Relaxed point defects in MoTe5Ga3 (P312)

Each is one defect in a periodic cell, named by the atoms that it adds and removes. Nearby atoms may have rearranged, and its site needn't be the most stable one. Unless it was free, the lattice is the bulk crystal's, which may come from another functional.

One interstitial H atom (Ga36HMo12Te60, charge +1), loosely relaxed in r2SCAN+rVV10:
109
Lattice="10.5873 6.1126 0 0 12.2252 0 0 0 24.7832" pbc="T T T"
Mo -0.001 0 -0.002
Mo 1.77 3.053 0
Mo 5.288 3.054 -0.001
Mo -0.001 6.119 -0.001
Mo 3.531 6.112 -0.001
Mo 7.059 6.117 0
Mo 5.299 9.165 0
Mo 8.818 9.166 -0.001
Mo 3.529 12.233 -0.002
Mo 8.831 15.279 -0.002
Te 0.008 2.038 1.795
Te 1.76 5.1 1.794
Te 5.292 5.086 1.796
Te 8.821 5.098 1.796
Te 0.002 8.149 1.811
Te 7.061 8.148 1.81
Te 3.537 8.151 1.795
Te 1.762 11.197 1.788
Te 5.289 11.214 1.793
Te 8.821 11.199 1.795
Te 3.53 14.262 1.811
Te 7.068 14.264 1.79
Te 2.345 4.086 5.637
Te 2.346 8.156 5.637
Te 5.941 10.104 5.612
Te 2.244 12.248 5.601
Te 9.425 12.23 5.631
Te 5.905 14.33 5.605
Te 5.878 6.107 5.666
Te 9.402 8.15 5.653
Te 9.402 16.285 5.669
Ga 4.688 12.212 6.457
Ga 1.164 2.081 6.925
Ga 4.671 4.086 6.926
Ga 1.178 6.123 6.918
Ga 8.232 6.109 6.925
Ga 4.68 8.127 6.923
Ga 1.166 10.163 6.922
Ga 8.276 10.204 6.923
Ga 8.25 14.236 6.923
H 4.668 12.222 8.103
Ga 1.178 6.116 9.348
Ga 8.231 6.107 9.345
Ga 4.686 8.132 9.347
Ga 1.172 10.173 9.348
Ga 8.264 10.202 9.347
Ga 8.24 14.236 9.348
Ga 1.171 2.066 9.35
Ga 4.678 4.077 9.351
Ga 4.684 12.21 9.812
Te 2.346 4.081 10.629
Te 5.875 6.104 10.603
Te 2.351 8.154 10.62
Te 9.408 8.15 10.61
Te 9.418 12.225 10.63
Te 9.403 16.285 10.595
Te 5.936 10.107 10.674
Te 2.245 12.237 10.695
Te 5.91 14.323 10.681
Te 1.176 2.046 14.181
Te 4.705 4.081 14.179
Te 1.176 6.117 14.176
Te 8.233 6.116 14.171
Te 4.706 8.15 14.178
Te 1.174 10.185 14.179
Te 8.239 10.189 14.18
Te 4.705 12.229 14.183
Te 8.241 14.267 14.179
Ga 2.352 4.085 15.442
Ga 5.885 6.116 15.44
Ga 2.355 8.152 15.441
Ga 9.412 8.15 15.44
Ga 5.884 10.189 15.439
Ga 2.346 12.228 15.438
Ga 9.413 12.229 15.441
Ga 5.888 14.272 15.439
Ga 9.409 16.311 15.441
Ga 2.351 4.082 17.867
Ga 5.881 6.114 17.867
Ga 2.355 8.153 17.867
Ga 9.413 8.154 17.867
Ga 5.879 10.196 17.865
Ga 2.354 12.227 17.865
Ga 9.41 12.226 17.867
Ga 5.884 14.264 17.865
Ga 9.41 16.307 17.867
Te 1.183 2.039 19.12
Te 4.704 4.07 19.119
Te 1.173 6.119 19.124
Te 8.231 6.12 19.121
Te 4.712 8.154 19.12
Te 1.176 10.186 19.121
Te 8.23 10.185 19.121
Te 4.701 12.233 19.125
Te 8.24 14.265 19.119
Te 3.53 2.039 22.967
Te 1.768 5.087 22.985
Te 5.3 5.099 22.984
Te 0.002 8.148 22.967
Te 3.524 8.15 22.983
Te 7.06 8.149 22.97
Te 10.582 8.151 22.984
Te 1.77 11.211 22.983
Te 5.296 11.199 22.983
Te 8.83 11.211 22.982
Te 7.052 14.264 22.983
Te 8.826 17.312 22.983
Mo 1.76 9.163 24.78
Mo 7.06 12.224 24.78

One interstitial H atom (Ga36HMo12Te60, charge -1), loosely relaxed in r2SCAN+rVV10:
109
Lattice="10.5873 6.1126 0 0 12.2252 0 0 0 24.7832" pbc="T T T"
Mo 1.764 9.16 -0.002
Mo 5.305 9.163 -0.002
Mo 0.005 12.22 -0.002
Te 0.014 2.035 1.797
Te 1.764 5.096 1.792
Te 5.295 5.081 1.796
Te 8.822 5.095 1.797
Te 0.005 8.143 1.812
Te 3.543 8.146 1.799
Te 7.063 8.146 1.815
Te 1.768 11.194 1.799
Te 5.295 11.206 1.803
Te 8.825 11.194 1.797
Te 3.535 14.257 1.811
Te 7.07 14.259 1.796
Te 2.352 4.06 5.632
Te 5.887 6.174 5.593
Te 9.353 8.154 5.595
Te 5.886 14.292 5.628
Te 2.346 8.149 5.654
Te 5.803 10.276 5.68
Te 2.363 12.222 5.657
Te 9.39 12.213 5.664
Te 9.428 16.276 5.664
Ga 1.112 2.023 6.851
Ga 4.733 4.121 6.851
Ga 1.171 6.098 6.877
Ga 8.219 6.115 6.862
Ga 4.749 8.223 6.856
Ga 1.197 10.19 6.919
Ga 8.118 10.16 6.85
Ga 8.217 14.251 6.915
Ga 4.313 12.952 7.292
H 3.569 2.073 7.937
Ga 1.221 1.991 9.276
Ga 4.697 3.98 9.274
Ga 1.182 6.08 9.301
Ga 8.234 6.086 9.293
Ga 4.715 8.074 9.284
Ga 8.254 10.122 9.282
Ga 1.199 10.166 9.345
Ga 8.219 14.224 9.343
Ga 4.782 12.086 9.458
Te 2.357 4.045 10.554
Te 5.896 6.062 10.566
Te 2.364 8.106 10.575
Te 9.428 8.099 10.565
Te 5.934 10.052 10.636
Te 2.344 12.199 10.629
Te 9.418 12.176 10.564
Te 5.897 14.248 10.645
Te 9.415 16.273 10.564
Te 1.182 2.047 14.144
Te 4.704 4.081 14.148
Te 1.18 6.119 14.148
Te 8.237 6.118 14.14
Te 4.706 8.152 14.147
Te 1.178 10.187 14.147
Te 8.24 10.192 14.148
Te 4.708 12.229 14.142
Te 8.244 14.266 14.145
Ga 2.354 4.085 15.413
Ga 5.887 6.118 15.403
Ga 2.358 8.156 15.412
Ga 9.418 8.153 15.403
Ga 5.885 10.194 15.4
Ga 2.354 12.232 15.397
Ga 9.416 12.231 15.41
Ga 5.89 14.27 15.397
Ga 9.412 16.312 15.404
Ga 2.353 4.092 17.84
Ga 5.886 6.122 17.83
Ga 2.36 8.161 17.838
Ga 9.419 8.158 17.83
Ga 5.884 10.201 17.827
Ga 2.356 12.235 17.824
Ga 9.416 12.235 17.836
Ga 5.89 14.271 17.824
Ga 9.413 16.315 17.83
Te 1.188 2.045 19.097
Te 4.71 4.076 19.093
Te 1.176 6.13 19.106
Te 8.235 6.128 19.098
Te 4.719 8.16 19.097
Te 1.178 10.195 19.094
Te 8.235 10.189 19.093
Te 4.706 12.24 19.092
Te 8.244 14.274 19.095
Te 1.773 5.082 22.98
Te 5.304 5.095 22.981
Te 0.006 8.147 22.967
Te 3.528 8.147 22.984
Te 7.064 8.146 22.968
Te 10.586 8.146 22.983
Te 1.775 11.206 22.984
Te 5.302 11.194 22.981
Te 8.831 11.205 22.982
Te 3.536 14.256 22.967
Te 7.057 14.258 22.983
Te 8.83 17.309 22.983
Mo 1.775 3.049 24.778
Mo 0.003 6.115 24.777
Mo 3.535 6.108 24.778
Mo 7.061 6.115 24.78
Mo 8.822 9.16 24.78
Mo 3.535 12.225 24.78
Mo 7.062 12.218 24.78
Mo 5.293 15.274 24.778
Mo 8.833 15.274 24.78

One interstitial H atom (Ga36HMo12Te60, atomic moments summing to 0.6 μB), loosely relaxed in r2SCAN+rVV10:
109
Lattice="10.5873 6.1126 0 0 12.2252 0 0 0 24.7832" pbc="T T T"
Mo 1.77 3.052 0
Mo 5.289 3.053 -0.002
Mo 3.533 6.111 0
Mo 7.061 6.115 -0.002
Mo 5.301 9.163 -0.002
Te 0.008 2.037 1.796
Te 1.761 5.099 1.796
Te 5.295 5.085 1.8
Te 8.823 5.097 1.796
Te 0.004 8.149 1.81
Te 7.062 8.146 1.809
Te 3.538 8.15 1.796
Te 1.765 11.193 1.783
Te 5.291 11.214 1.787
Te 8.821 11.199 1.794
Te 3.532 14.26 1.81
Te 7.073 14.26 1.784
Te 5.947 10.064 5.49
Te 2.217 12.242 5.504
Te 5.911 14.358 5.523
Te 2.355 4.08 5.664
Te 5.867 6.109 5.691
Te 2.347 8.164 5.675
Te 9.409 8.16 5.679
Te 9.41 12.238 5.667
Te 9.407 16.285 5.691
Ga 4.691 12.195 6.454
Ga 1.193 2.032 6.921
Ga 4.701 4.048 6.926
Ga 1.176 6.118 6.923
Ga 8.231 6.116 6.923
Ga 4.712 8.172 6.917
Ga 1.184 10.214 6.916
Ga 8.207 10.2 6.913
Ga 8.195 14.252 6.917
H 4.685 12.193 8.135
Ga 1.175 6.113 9.347
Ga 8.236 6.117 9.344
Ga 8.189 14.246 9.35
Ga 1.189 2.02 9.359
Ga 4.707 4.038 9.358
Ga 4.713 8.178 9.352
Ga 1.189 10.215 9.35
Ga 8.203 10.198 9.353
Ga 4.685 12.201 9.84
Te 2.352 4.075 10.608
Te 5.868 6.108 10.573
Te 2.351 8.16 10.592
Te 9.408 8.162 10.597
Te 9.406 12.23 10.602
Te 9.405 16.282 10.566
Te 5.945 10.075 10.779
Te 2.213 12.227 10.781
Te 5.926 14.347 10.767
Te 1.184 2.047 14.183
Te 4.699 4.073 14.18
Te 1.173 6.12 14.169
Te 8.232 6.119 14.176
Te 4.707 8.152 14.183
Te 1.173 10.182 14.184
Te 8.237 10.191 14.183
Te 4.705 12.237 14.178
Te 8.243 14.262 14.176
Ga 2.349 4.091 15.442
Ga 5.88 6.11 15.436
Ga 2.354 8.147 15.441
Ga 9.416 8.153 15.438
Ga 5.881 10.196 15.436
Ga 2.349 12.226 15.435
Ga 9.415 12.229 15.442
Ga 5.892 14.272 15.437
Ga 9.405 16.307 15.437
Ga 2.35 4.086 17.869
Ga 5.883 6.118 17.863
Ga 2.352 8.154 17.867
Ga 9.411 8.153 17.864
Ga 5.883 10.193 17.862
Ga 2.347 12.231 17.862
Ga 9.414 12.229 17.869
Ga 5.884 14.272 17.864
Ga 9.411 16.311 17.864
Te 1.177 2.042 19.124
Te 4.705 4.079 19.123
Te 1.174 6.122 19.133
Te 8.231 6.12 19.128
Te 4.71 8.154 19.122
Te 1.174 10.188 19.125
Te 8.233 10.185 19.124
Te 4.7 12.232 19.114
Te 8.242 14.27 19.121
Te 3.531 2.04 22.968
Te 1.771 5.086 22.987
Te 5.301 5.099 22.985
Te 0.003 8.147 22.964
Te 3.527 8.147 22.982
Te 7.062 8.147 22.969
Te 10.583 8.151 22.984
Te 1.771 11.211 22.98
Te 5.299 11.196 22.979
Te 8.833 11.21 22.98
Te 7.053 14.264 22.983
Te 8.828 17.313 22.981
Mo 0.001 0 24.779
Mo 0.001 6.119 24.781
Mo 1.761 9.16 24.775
Mo 8.819 9.165 24.78
Mo 3.531 12.232 24.775
Mo 7.062 12.221 24.774
Mo 8.834 15.279 24.777
